Relaxed structures from a DFT study of these cases:
- the reaction Al* + F* + Hhfac(g) → Al(hfac)* + HF(g) at a top Al atom (originally bonded to 5 F) on amorphous AlF3
- a top Al atom (originally bonded to 5 F) carrying 1 hfac (the surface has 1 F fewer) on amorphous AlF3
- the reaction Al(hfac)* + 2 F* → Al vacancy + AlF2(hfac)(g) at a top Al atom (originally bonded to 5 F) on amorphous AlF3
- the reaction Al* + 3 F* → Al vacancy + AlF3(g) at a top Al atom (originally bonded to 5 F) on amorphous AlF3
- the reaction Al* + 3 F* + Hhfac(g) → Al vacancy + AlF2(hfac)(g) + HF(g) at a top Al atom (originally bonded to 5 F) on amorphous AlF3

They can include metastable forms and reference structures, such as a clean host or a free molecule. Learned potentials proposed many of the starting structures, and made any amorphous part.

A slab (25 Al and 75 F atoms), relaxed in r2SCAN+rVV10 with the first 46 atoms held:
100
Lattice="11.8 0 0 0 11.8 0 0 0 30" pbc="T T F"
F 4.232 4.825 6
F 7.532 1.779 6.13
F 10.342 5.325 6.443
F 2.016 9.974 6.829
F 7.903 9.888 6.899
Al 4.697 4.267 7.444
F 6.122 3.341 7.53
Al 11.364 5.458 7.707
F 3.71 11.646 7.723
Al 7.35 1.844 7.753
F 1.009 4.67 7.779
F 11.747 7.155 7.963
F 8.115 0.281 8.149
F 3.412 3.431 8.271
Al 2.283 10.611 8.316
F 5.844 1.202 8.478
F 8.47 3.032 8.482
Al 7.776 10.323 8.475
F 5.192 5.487 8.572
F 8.336 5.902 8.649
F 10.634 9.55 8.709
F 6.002 10.549 8.81
F 1.229 0.101 8.916
F 10.462 4.67 9.047
F 7.917 8.578 9.028
F 1.334 9.37 9.172
Al 4.735 11.797 9.189
F 10.519 0.716 9.45
Al 11.653 8.364 9.37
F 3.644 1.397 9.634
Al 8.75 4.389 9.651
F 3.485 10.546 9.693
F 10.215 7.314 9.765
F 1.349 2.265 10.023
F 6.98 4.283 10.031
F 1.316 7.132 9.981
Al 8.42 7.184 9.966
Al 3.026 3.008 10.056
Al 0.193 0.911 10.197
F 8.186 10.702 10.195
F 4.612 3.821 10.345
F 2.213 4.594 10.252
F 6.625 6.798 10.317
F 7.722 1.379 10.414
Al 5.566 5.362 10.387
F 4.015 6.357 10.532
F 5.317 0.157 10.892
F 8.824 5.703 10.921
F 9.337 3.341 10.984
F 11.432 9.036 11.111
Al 2.252 6.191 11.16
F 0.547 11.431 11.339
Al 8.402 0.211 11.396
F 8.54 8.268 11.394
F 11.295 1.934 11.481
F 3.243 2.465 11.792
F 9.919 11.185 11.868
F 0.659 5.768 11.984
F 5.913 5.093 12.141
F 5.367 9.745 12.088
F 2.466 7.548 12.292
F 3.048 5.124 12.437
Al 11.452 10.226 12.439
Al 10.151 2.745 12.484
F 7.117 11.594 12.518
F 8.923 1.519 12.605
Al 5.278 11.455 12.63
F 3.437 11.685 12.585
F 5.53 7.333 12.687
F 10.646 4.337 12.846
F 10.234 6.891 12.808
F 1.18 9.554 13.01
F 1.367 1.762 13.062
Al 8.905 8.013 13.068
Al 3.183 1.561 13.345
F 4.993 1.292 13.437
F 7.873 6.648 13.355
F 10.152 9.273 13.369
Al 11.518 5.804 13.588
F 7.519 9.034 13.587
Al 5.59 8.813 13.672
Al 6.213 5.955 13.771
F 11.637 11.446 13.8
F 3.822 8.807 13.924
F 10.928 2.121 13.959
F 0.542 7.331 13.952
Al 2.09 8.245 14.01
Al 2.943 4.961 14.144
F 3.218 3.181 14.248
F 1.19 4.724 14.205
F 5.525 10.573 14.223
F 4.643 5.259 14.401
Al 0.56 1.083 14.518
F 7.022 4.747 14.587
F 2.722 6.611 14.706
F 2.406 0.755 14.764
F 5.969 7.527 14.9
F 10.678 5.655 15.018
F 1.8 9.04 15.443
F 0.25 1.279 16.108

A slab (25 Al and 75 F atoms), relaxed in r2SCAN+rVV10 with the first 46 atoms held:
100
Lattice="11.8 0 0 0 11.8 0 0 0 30" pbc="T T F"
F 4.232 4.825 6
F 7.532 1.779 6.13
F 10.342 5.325 6.443
F 2.016 9.974 6.829
F 7.903 9.888 6.899
Al 4.697 4.267 7.444
F 6.122 3.341 7.53
Al 11.364 5.458 7.707
F 3.71 11.646 7.723
Al 7.35 1.844 7.753
F 1.009 4.67 7.779
F 11.747 7.155 7.963
F 8.115 0.281 8.149
F 3.412 3.431 8.271
Al 2.283 10.611 8.316
F 5.844 1.202 8.478
F 8.47 3.032 8.482
Al 7.776 10.323 8.475
F 5.192 5.487 8.572
F 8.336 5.902 8.649
F 10.634 9.55 8.709
F 6.002 10.549 8.81
F 1.229 0.101 8.916
F 10.462 4.67 9.047
F 7.917 8.578 9.028
F 1.334 9.37 9.172
Al 4.735 11.797 9.189
F 10.519 0.716 9.45
Al 11.653 8.364 9.37
F 3.644 1.397 9.634
Al 8.75 4.389 9.651
F 3.485 10.546 9.693
F 10.215 7.314 9.765
F 1.349 2.265 10.023
F 6.98 4.283 10.031
F 1.316 7.132 9.981
Al 8.42 7.184 9.966
Al 3.026 3.008 10.056
Al 0.193 0.911 10.197
F 8.186 10.702 10.195
F 4.612 3.821 10.345
F 2.213 4.594 10.252
F 6.625 6.798 10.317
F 7.722 1.379 10.414
Al 5.566 5.362 10.387
F 4.015 6.357 10.532
F 5.347 0.224 10.876
F 8.777 5.674 10.912
F 9.381 3.386 11.012
F 11.443 9.042 11.085
Al 2.254 6.171 11.191
F 0.497 11.432 11.33
Al 8.442 0.226 11.383
F 11.317 2.005 11.456
F 8.437 8.095 11.532
F 3.232 2.453 11.758
F 0.63 5.693 11.905
F 9.901 11.164 11.886
F 5.52 9.874 12.049
F 5.864 5.132 12.147
F 2.444 7.618 12.199
F 10.346 6.872 12.285
Al 11.422 10.195 12.433
Al 10.211 2.801 12.504
F 5.495 7.513 12.511
F 7.167 11.697 12.542
F 8.994 1.56 12.6
F 2.954 5.194 12.619
Al 5.339 11.572 12.618
F 3.51 11.701 12.608
F 1.218 9.629 12.938
F 1.37 1.566 12.979
F 10.44 4.434 13.089
Al 9.032 7.732 13.213
Al 3.171 1.585 13.33
F 10.183 9.164 13.324
F 5.018 1.384 13.419
Al 11.443 6 13.4
F 7.695 6.339 13.493
Al 5.935 6.204 13.579
Al 5.636 8.959 13.609
F 7.572 8.822 13.688
F 0.519 7.444 13.848
F 3.853 8.991 13.76
F 11.578 11.408 13.802
F 11.038 2.181 13.944
Al 2.139 8.335 13.909
F 3.091 3.179 14.107
F 5.623 10.661 14.214
F 0.883 4.999 14.262
F 4.831 5.191 14.401
Al 0.592 1.004 14.51
Al 2.813 4.99 14.459
F 9.967 6.745 14.479
F 2.842 6.784 14.537
F 2.421 0.783 14.786
F 5.779 7.568 14.791
F 1.837 9.123 15.344
F 0.17 1.124 16.083
F 2.786 4.704 16.085

A slab (25 Al and 75 F atoms), relaxed in r2SCAN+rVV10 with the first 46 atoms held:
100
Lattice="11.8 0 0 0 11.8 0 0 0 30" pbc="T T F"
F 4.232 4.825 6
F 7.532 1.779 6.13
F 10.342 5.325 6.443
F 2.016 9.974 6.829
F 7.903 9.888 6.899
Al 4.697 4.267 7.444
F 6.122 3.341 7.53
Al 11.364 5.458 7.707
F 3.71 11.646 7.723
Al 7.35 1.844 7.753
F 1.009 4.67 7.779
F 11.747 7.155 7.963
F 8.115 0.281 8.149
F 3.412 3.431 8.271
Al 2.283 10.611 8.316
F 5.844 1.202 8.478
F 8.47 3.032 8.482
Al 7.776 10.323 8.475
F 5.192 5.487 8.572
F 8.336 5.902 8.649
F 10.634 9.55 8.709
F 6.002 10.549 8.81
F 1.229 0.101 8.916
F 10.462 4.67 9.047
F 7.917 8.578 9.028
F 1.334 9.37 9.172
Al 4.735 11.797 9.189
F 10.519 0.716 9.45
Al 11.653 8.364 9.37
F 3.644 1.397 9.634
Al 8.75 4.389 9.651
F 3.485 10.546 9.693
F 10.215 7.314 9.765
F 1.349 2.265 10.023
F 6.98 4.283 10.031
F 1.316 7.132 9.981
Al 8.42 7.184 9.966
Al 3.026 3.008 10.056
Al 0.193 0.911 10.197
F 8.186 10.702 10.195
F 4.612 3.821 10.345
F 2.213 4.594 10.252
F 6.625 6.798 10.317
F 7.722 1.379 10.414
Al 5.566 5.362 10.387
F 4.015 6.357 10.532
F 5.324 0.116 10.884
F 8.812 5.699 10.929
F 9.339 3.348 10.99
F 11.432 9.035 11.108
Al 2.254 6.193 11.171
F 0.548 11.429 11.337
Al 8.407 0.212 11.398
F 11.296 1.933 11.482
F 8.505 8.182 11.462
F 3.226 2.487 11.785
F 9.921 11.18 11.87
F 0.683 5.753 12.001
F 5.902 5.117 12.111
F 5.436 9.712 12.227
F 2.478 7.549 12.29
Al 11.453 10.224 12.444
Al 10.157 2.744 12.494
F 3.122 5.142 12.455
F 7.125 11.608 12.516
F 8.93 1.521 12.601
Al 5.287 11.47 12.633
F 3.442 11.705 12.57
F 10.68 4.331 12.845
F 10.219 6.864 12.888
F 1.171 9.542 13.018
F 1.373 1.796 13.075
F 5.602 7.266 13.226
Al 8.899 8.007 13.153
Al 3.193 1.574 13.336
F 5.002 1.354 13.362
F 10.178 9.261 13.374
Al 11.556 5.781 13.621
F 7.573 9.056 13.65
Al 6.331 5.7 13.724
F 7.903 6.627 13.656
F 11.653 11.455 13.796
F 3.771 8.929 13.892
Al 5.577 8.96 13.945
F 10.928 2.118 13.967
F 0.588 7.296 13.974
Al 2.112 8.262 14.022
F 3.272 3.191 14.246
F 1.273 4.744 14.226
Al 3.028 4.973 14.165
F 7.153 4.372 14.288
F 5.486 10.769 14.271
Al 0.574 1.091 14.522
F 4.774 5.187 14.5
F 2.848 6.632 14.681
F 2.423 0.765 14.755
F 10.74 5.58 15.056
F 5.876 8.327 15.46
F 1.772 9.004 15.47
F 0.273 1.295 16.112
